Relaxed structures from a DFT study of WSi2 (I4/mmm); C11b structure, in biaxial tension in (110)

They can include metastable forms, forms that only their symmetry keeps from distorting, and reference structures, such as a clean host or a free molecule. Many lattices were held, and may come from another functional.

The crystal (WSi2), relaxed in r2SCAN with its biaxial tensile strain held at 0.8% and its other strains free:
{"group": "Fmmm", "cell": {"a": 4.529, "b": 4.577, "c": 7.863}, "sites": [["Si", "8i", 0, 0, 0.3351], ["W", "4a", 0, 0, 0]]}

The crystal (WSi2), relaxed in r2SCAN with its biaxial tensile strain held at 2% and its other strains free:
{"group": "Fmmm", "cell": {"a": 4.511, "b": 4.631, "c": 7.956}, "sites": [["Si", "8i", 0, 0, 0.3356], ["W", "4a", 0, 0, 0]]}

The crystal (WSi2), relaxed in r2SCAN with its biaxial tensile strain held at 4% and its other strains free:
{"group": "Fmmm", "cell": {"a": 4.483, "b": 4.722, "c": 8.112}, "sites": [["Si", "8i", 0, 0, 0.3364], ["W", "4a", 0, 0, 0]]}

The crystal (WSi2), relaxed in r2SCAN with its biaxial tensile strain held at 6% and its other strains free:
{"group": "Fmmm", "cell": {"a": 4.455, "b": 4.813, "c": 8.268}, "sites": [["Si", "8i", 0, 0, 0.3375], ["W", "4a", 0, 0, 0]]}

The crystal (WSi2), relaxed in r2SCAN with its biaxial tensile strain held at 8% and its other strains free:
{"group": "Fmmm", "cell": {"a": 4.428, "b": 4.904, "c": 8.424}, "sites": [["Si", "8i", 0, 0, 0.3385], ["W", "4a", 0, 0, 0]]}

The crystal (WSi2), relaxed in r2SCAN with its biaxial tensile strain held at 10% and its other strains free:
{"group": "Fmmm", "cell": {"a": 4.402, "b": 4.995, "c": 8.58}, "sites": [["Si", "8i", 0, 0, 0.3397], ["W", "4a", 0, 0, 0]]}

The crystal (WSi2), relaxed in r2SCAN with its biaxial tensile strain held at 12% and its other strains free:
{"group": "Fmmm", "cell": {"a": 4.375, "b": 5.085, "c": 8.736}, "sites": [["Si", "8i", 0, 0, 0.3411], ["W", "4a", 0, 0, 0]]}

The crystal (WSi2), relaxed in r2SCAN with its biaxial tensile strain held at 16% and its other strains free:
{"group": "Fmmm", "cell": {"a": 4.315, "b": 5.267, "c": 9.048}, "sites": [["Si", "8i", 0, 0, 0.3444], ["W", "4a", 0, 0, 0]]}

The crystal (WSi2), relaxed in r2SCAN with its biaxial tensile strain held at 18% and its other strains free:
{"group": "Fmmm", "cell": {"a": 4.271, "b": 5.358, "c": 9.204}, "sites": [["Si", "8i", 0, 0, 0.3467], ["W", "4a", 0, 0, 0]]}

The crystal (WSi2), relaxed in r2SCAN with its biaxial tensile strain held at 14% and its other strains free:
{"group": "Fmmm", "cell": {"a": 4.345, "b": 5.176, "c": 8.892}, "sites": [["Si", "8i", 0, 0, 0.3427], ["W", "4a", 0, 0, 0]]}

The crystal (WSi2), relaxed in PBEsol with its biaxial tensile strain held at 0.8% and its other strains free:
{"group": "Fmmm", "cell": {"a": 4.518, "b": 4.567, "c": 7.879}, "sites": [["Si", "8i", 0, 0, 0.3348], ["W", "4a", 0, 0, 0]]}

The crystal (WSi2), relaxed in PBEsol with its biaxial tensile strain held at 2% and its other strains free:
{"group": "Fmmm", "cell": {"a": 4.5, "b": 4.621, "c": 7.973}, "sites": [["Si", "8i", 0, 0, 0.3352], ["W", "4a", 0, 0, 0]]}

The crystal (WSi2), relaxed in PBEsol with its biaxial tensile strain held at 4% and its other strains free:
{"group": "Fmmm", "cell": {"a": 4.47, "b": 4.712, "c": 8.129}, "sites": [["Si", "8i", 0, 0, 0.3359], ["W", "4a", 0, 0, 0]]}

The crystal (WSi2), relaxed in PBEsol with its biaxial tensile strain held at 6% and its other strains free:
{"group": "Fmmm", "cell": {"a": 4.439, "b": 4.802, "c": 8.285}, "sites": [["Si", "8i", 0, 0, 0.3367], ["W", "4a", 0, 0, 0]]}

The crystal (WSi2), relaxed in PBEsol with its biaxial tensile strain held at 8% and its other strains free:
{"group": "Fmmm", "cell": {"a": 4.41, "b": 4.893, "c": 8.442}, "sites": [["Si", "8i", 0, 0, 0.3376], ["W", "4a", 0, 0, 0]]}

The crystal (WSi2), relaxed in PBEsol with its biaxial tensile strain held at 10% and its other strains free:
{"group": "Fmmm", "cell": {"a": 4.381, "b": 4.983, "c": 8.598}, "sites": [["Si", "8i", 0, 0, 0.3386], ["W", "4a", 0, 0, 0]]}

The crystal (WSi2), relaxed in PBEsol with its biaxial tensile strain held at 12% and its other strains free:
{"group": "Fmmm", "cell": {"a": 4.351, "b": 5.074, "c": 8.754}, "sites": [["Si", "8i", 0, 0, 0.3398], ["W", "4a", 0, 0, 0]]}

The crystal (WSi2), relaxed in PBEsol with its biaxial tensile strain held at 14% and its other strains free:
{"group": "Fmmm", "cell": {"a": 4.318, "b": 5.165, "c": 8.911}, "sites": [["Si", "8i", 0, 0, 0.3413], ["W", "4a", 0, 0, 0]]}

The crystal (WSi2), relaxed in PBEsol with its biaxial tensile strain held at 16% and its other strains free:
{"group": "Fmmm", "cell": {"a": 4.285, "b": 5.255, "c": 9.067}, "sites": [["Si", "8i", 0, 0, 0.3429], ["W", "4a", 0, 0, 0]]}

The crystal (WSi2), relaxed in PBEsol with its biaxial tensile strain held at 18% and its other strains free:
{"group": "Fmmm", "cell": {"a": 4.234, "b": 5.346, "c": 9.223}, "sites": [["Si", "8i", 0, 0, 0.3451], ["W", "4a", 0, 0, 0]]}

The crystal (WSi2), relaxed in PBEsol with its biaxial tensile strain held at 17% and its other strains free:
{"group": "Fmmm", "cell": {"a": 4.26, "b": 5.3, "c": 9.145}, "sites": [["Si", "8i", 0, 0, 0.344], ["W", "4a", 0, 0, 0]]}

The crystal (WSi2), relaxed in PBEsol with its biaxial tensile strain held at 15.05% and its other strains free:
{"group": "Fmmm", "cell": {"a": 4.3, "b": 5.212, "c": 8.993}, "sites": [["Si", "8i", 0, 0, 0.3421], ["W", "4a", 0, 0, 0]]}

The crystal (WSi2), relaxed in RPBE with its biaxial tensile strain held at 0.8% and its other strains free:
{"group": "Fmmm", "cell": {"a": 4.571, "b": 4.62, "c": 7.953}, "sites": [["Si", "8i", 0, 0, 0.3348], ["W", "4a", 0, 0, 0]]}

The crystal (WSi2), relaxed in RPBE with its biaxial tensile strain held at 2% and its other strains free:
{"group": "Fmmm", "cell": {"a": 4.553, "b": 4.675, "c": 8.048}, "sites": [["Si", "8i", 0, 0, 0.3352], ["W", "4a", 0, 0, 0]]}

The crystal (WSi2), relaxed in RPBE with its biaxial tensile strain held at 4% and its other strains free:
{"group": "Fmmm", "cell": {"a": 4.523, "b": 4.767, "c": 8.205}, "sites": [["Si", "8i", 0, 0, 0.3359], ["W", "4a", 0, 0, 0]]}

The crystal (WSi2), relaxed in RPBE with its biaxial tensile strain held at 6% and its other strains free:
{"group": "Fmmm", "cell": {"a": 4.492, "b": 4.858, "c": 8.363}, "sites": [["Si", "8i", 0, 0, 0.3367], ["W", "4a", 0, 0, 0]]}

The crystal (WSi2), relaxed in RPBE with its biaxial tensile strain held at 8% and its other strains free:
{"group": "Fmmm", "cell": {"a": 4.464, "b": 4.95, "c": 8.521}, "sites": [["Si", "8i", 0, 0, 0.3376], ["W", "4a", 0, 0, 0]]}

The crystal (WSi2), relaxed in RPBE with its biaxial tensile strain held at 10% and its other strains free:
{"group": "Fmmm", "cell": {"a": 4.436, "b": 5.042, "c": 8.679}, "sites": [["Si", "8i", 0, 0, 0.3386], ["W", "4a", 0, 0, 0]]}

The crystal (WSi2), relaxed in RPBE with its biaxial tensile strain held at 12% and its other strains free:
{"group": "Fmmm", "cell": {"a": 4.406, "b": 5.133, "c": 8.837}, "sites": [["Si", "8i", 0, 0, 0.34], ["W", "4a", 0, 0, 0]]}

The crystal (WSi2), relaxed in RPBE with its biaxial tensile strain held at 16% and its other strains free:
{"group": "Fmmm", "cell": {"a": 4.342, "b": 5.317, "c": 9.152}, "sites": [["Si", "8i", 0, 0, 0.3431], ["W", "4a", 0, 0, 0]]}

The crystal (WSi2), relaxed in RPBE with its biaxial tensile strain held at 18% and its other strains free:
{"group": "Fmmm", "cell": {"a": 4.293, "b": 5.408, "c": 9.31}, "sites": [["Si", "8i", 0, 0, 0.3456], ["W", "4a", 0, 0, 0]]}

The crystal (WSi2), relaxed in RPBE with its biaxial tensile strain held at 14% and its other strains free:
{"group": "Fmmm", "cell": {"a": 4.373, "b": 5.225, "c": 8.994}, "sites": [["Si", "8i", 0, 0, 0.3415], ["W", "4a", 0, 0, 0]]}
